Relaxed point defects in S4B4As3 (P-3)

Each is one defect in a periodic cell, named by the atoms that it adds and removes. Nearby atoms may have rearranged, and its site needn't be the most stable one. Unless it was free, the lattice is the bulk crystal's, which may come from another functional.

One interstitial H atom (As36B48HS48, charge +1), relaxed in r2SCAN+rVV10:
133
Lattice="9.1798 5.3 0 0 10.5999 0 0 0 23.6721" pbc="T T T"
S 0.005 3.533 1.734
S 3.063 3.532 1.728
S 1.536 6.182 1.729
S 4.595 6.18 1.728
S 7.655 6.183 1.728
S 0.004 8.831 1.729
S 3.067 8.83 1.732
S 6.123 8.833 1.728
S 1.536 11.48 1.729
S 4.597 11.482 1.729
S 7.655 11.48 1.729
S 6.123 14.13 1.734
B 0.004 1.767 2.552
B 1.535 4.419 2.566
B 4.588 4.416 2.565
B 7.65 4.416 2.552
B 0.003 7.062 2.561
B 3.065 7.062 2.566
B 6.119 7.067 2.56
B 1.534 9.712 2.551
B 4.595 9.719 2.566
B 7.648 9.716 2.566
B 3.065 12.367 2.561
B 6.124 12.362 2.567
B 0.006 1.84 4.26
B 1.533 4.431 4.265
B 4.578 4.408 4.264
B 7.586 4.381 4.259
B 0.003 7.061 4.258
B 3.077 7.057 4.264
B 6.119 7.067 4.257
B 1.598 9.674 4.259
B 4.605 9.712 4.265
B 7.649 9.727 4.265
B 3.066 12.367 4.258
B 6.115 12.357 4.266
S 0.001 10.599 4.949
S 1.538 2.66 5.104
S 3.06 5.3 5.112
S 6.106 5.301 5.103
S 1.536 7.937 5.104
S 4.597 7.952 5.101
S 7.647 7.951 5.104
S 3.062 10.6 5.105
S 6.12 10.6 5.113
S 9.175 10.604 5.102
S 4.588 13.243 5.102
S 7.651 13.248 5.105
H 0.002 10.597 6.335
As 1.001 1.737 8.831
As 4.077 3.531 8.807
As 1.017 5.296 8.805
As 7.169 5.289 8.834
As 4.081 7.07 8.798
As 7.14 8.831 8.82
As 0.996 8.856 8.835
As 4.076 10.6 8.821
As 7.135 12.358 8.831
As 2.032 3.521 10.184
As 5.096 5.3 10.184
As 2.04 7.062 10.183
As 8.148 7.065 10.221
As 5.096 8.825 10.2
As 2.043 10.593 10.225
As 8.164 10.588 10.207
As 5.088 12.366 10.208
As 8.149 14.115 10.232
As 4.074 10.615 13.45
As 1.016 1.783 13.458
As 4.072 3.553 13.452
As 1.019 5.314 13.453
As 7.134 5.314 13.455
As 4.076 7.083 13.455
As 1.019 8.845 13.455
As 7.137 8.846 13.456
As 7.138 12.382 13.451
As 2.035 3.548 14.841
As 5.089 5.313 14.84
As 2.037 7.073 14.84
As 8.154 7.074 14.843
As 5.093 8.848 14.835
As 2.033 10.61 14.839
As 8.154 10.611 14.837
As 5.094 12.377 14.833
As 8.156 14.144 14.838
S 1.532 2.644 18.589
S 4.592 2.651 18.589
S 0.009 5.298 18.589
S 3.064 5.297 18.583
S 6.128 5.298 18.588
S 4.592 7.944 18.589
S 1.532 7.951 18.589
S 7.652 7.951 18.589
S 0.004 10.597 18.583
S 3.069 10.598 18.588
S 6.124 10.597 18.583
S 7.652 13.243 18.588
B 0.002 3.532 19.42
B 3.059 3.533 19.418
B 1.534 6.183 19.418
B 4.592 6.179 19.418
B 7.654 6.183 19.418
B 0 8.832 19.418
B 3.062 8.832 19.42
B 6.12 8.833 19.418
B 1.532 11.479 19.418
B 4.594 11.483 19.418
B 7.652 11.479 19.418
B 6.122 14.132 19.42
B 0.002 3.532 21.119
B 3.06 3.533 21.118
B 1.534 6.183 21.118
B 4.592 6.18 21.118
B 7.654 6.182 21.118
B 0.001 8.832 21.118
B 3.062 8.832 21.119
B 6.12 8.833 21.118
B 1.532 11.48 21.118
B 4.594 11.482 21.118
B 7.652 11.48 21.118
B 6.122 14.132 21.119
S 3.059 1.766 21.949
S 0 7.066 21.949
S 6.12 7.066 21.949
S 0.001 1.766 21.952
S 1.529 4.417 21.952
S 4.589 4.415 21.952
S 7.649 4.417 21.952
S 3.061 7.066 21.952
S 1.529 9.715 21.952
S 4.589 9.717 21.952
S 7.649 9.715 21.952
S 6.121 12.366 21.952

One interstitial H atom (As36B48HS48, charge -1), loosely relaxed in r2SCAN+rVV10:
133
Lattice="9.1798 5.3 0 0 10.5999 0 0 0 23.6721" pbc="T T T"
S 0.005 3.529 1.717
S 3.065 3.53 1.714
S 1.538 6.182 1.714
S 4.597 6.181 1.714
S 7.655 6.182 1.717
S 0.005 8.831 1.715
S 3.066 8.83 1.72
S 6.123 8.829 1.719
S 1.535 11.478 1.715
S 4.596 11.478 1.715
S 7.658 11.477 1.709
S 6.127 14.131 1.714
B 1.533 4.416 2.548
B 4.593 4.416 2.547
B 0.004 7.064 2.546
B 7.651 9.713 2.55
B 3.062 12.363 2.547
B 6.128 12.361 2.543
B 7.653 15.017 2.55
B 0.004 1.763 2.552
B 3.066 7.064 2.551
B 6.122 7.064 2.554
B 1.531 9.714 2.552
B 4.592 9.715 2.555
B 1.533 4.417 4.245
B 4.595 4.416 4.245
B 7.653 4.418 4.247
B 0.004 7.063 4.244
B 3.066 7.064 4.25
B 7.651 9.713 4.248
B 3.063 12.363 4.244
B 6.131 12.361 4.239
B 0.004 1.764 4.25
B 6.123 7.064 4.253
B 1.531 9.714 4.251
B 4.592 9.716 4.255
S -0.001 -0.001 5.087
S 1.533 2.654 5.076
S 3.061 5.297 5.083
S 6.118 5.297 5.085
S 1.533 7.943 5.078
S 7.653 7.947 5.083
S 4.591 7.951 5.089
S 3.055 10.6 5.083
S 6.122 10.601 5.085
S 9.177 10.598 5.076
S 4.601 13.244 5.061
S 7.653 13.252 5.075
H 3.278 2.338 7.658
As 3.986 3.491 8.445
As 0.942 1.846 8.77
As 0.94 5.379 8.8
As 1.039 8.908 8.758
As 4.143 10.591 8.759
As 7.207 12.358 8.786
As 7.088 8.777 8.965
As 6.987 5.315 9.094
As 4.143 6.952 9.095
As 2.133 3.596 10.038
As 5.053 12.524 9.997
As 2.068 10.69 10.089
As 1.946 7.135 10.21
As 8.122 10.598 10.245
As 8.231 14.093 10.209
As 8.191 7.036 10.338
As 5.023 8.878 10.322
As 5.196 5.488 10.74
As 7.156 5.211 13.38
As 4.027 7.026 13.369
As 7.15 8.817 13.361
As 1.041 1.718 13.458
As 4.065 3.443 13.48
As 1.031 5.251 13.46
As 0.999 8.77 13.511
As 4.048 10.583 13.467
As 7.111 12.335 13.493
As 5.098 5.273 14.749
As 8.12 7.021 14.746
As 5.111 8.762 14.747
As 8.163 10.554 14.832
As 2.021 3.486 14.874
As 2.04 6.988 14.877
As 2.02 10.55 14.883
As 5.089 12.296 14.907
As 8.127 14.088 14.887
S 1.53 2.641 18.579
S 4.59 2.65 18.579
S 0.007 5.296 18.576
S 3.062 5.294 18.57
S 6.127 5.295 18.574
S 1.53 7.95 18.576
S 4.59 7.942 18.574
S 7.651 7.949 18.573
S 0.002 10.595 18.57
S 3.068 10.596 18.578
S 6.122 10.595 18.57
S 7.649 13.241 18.579
B -0.001 3.53 19.409
B 3.057 3.531 19.409
B 1.532 6.181 19.406
B 4.59 6.177 19.405
B 7.651 6.181 19.405
B 3.06 8.83 19.409
B 6.118 8.83 19.406
B 1.53 11.477 19.409
B 4.592 11.481 19.408
B 7.65 11.476 19.408
B 6.12 14.13 19.41
B 9.177 14.13 19.407
B 0 3.53 21.107
B 3.059 3.531 21.107
B 1.532 6.181 21.105
B 4.59 6.178 21.104
B 7.652 6.181 21.104
B 3.061 8.83 21.107
B 6.119 8.83 21.104
B 1.53 11.477 21.107
B 4.592 11.481 21.107
B 7.65 11.477 21.107
B 6.12 14.13 21.108
B 9.179 14.131 21.106
S 1.527 4.416 21.941
S 4.587 4.414 21.942
S 7.648 4.416 21.941
S 3.059 7.064 21.94
S 6.118 7.064 21.937
S 9.178 7.064 21.941
S 1.527 9.712 21.942
S 4.588 9.715 21.94
S 7.646 9.712 21.941
S 3.058 12.364 21.939
S 6.119 12.364 21.942
S 9.178 12.364 21.938
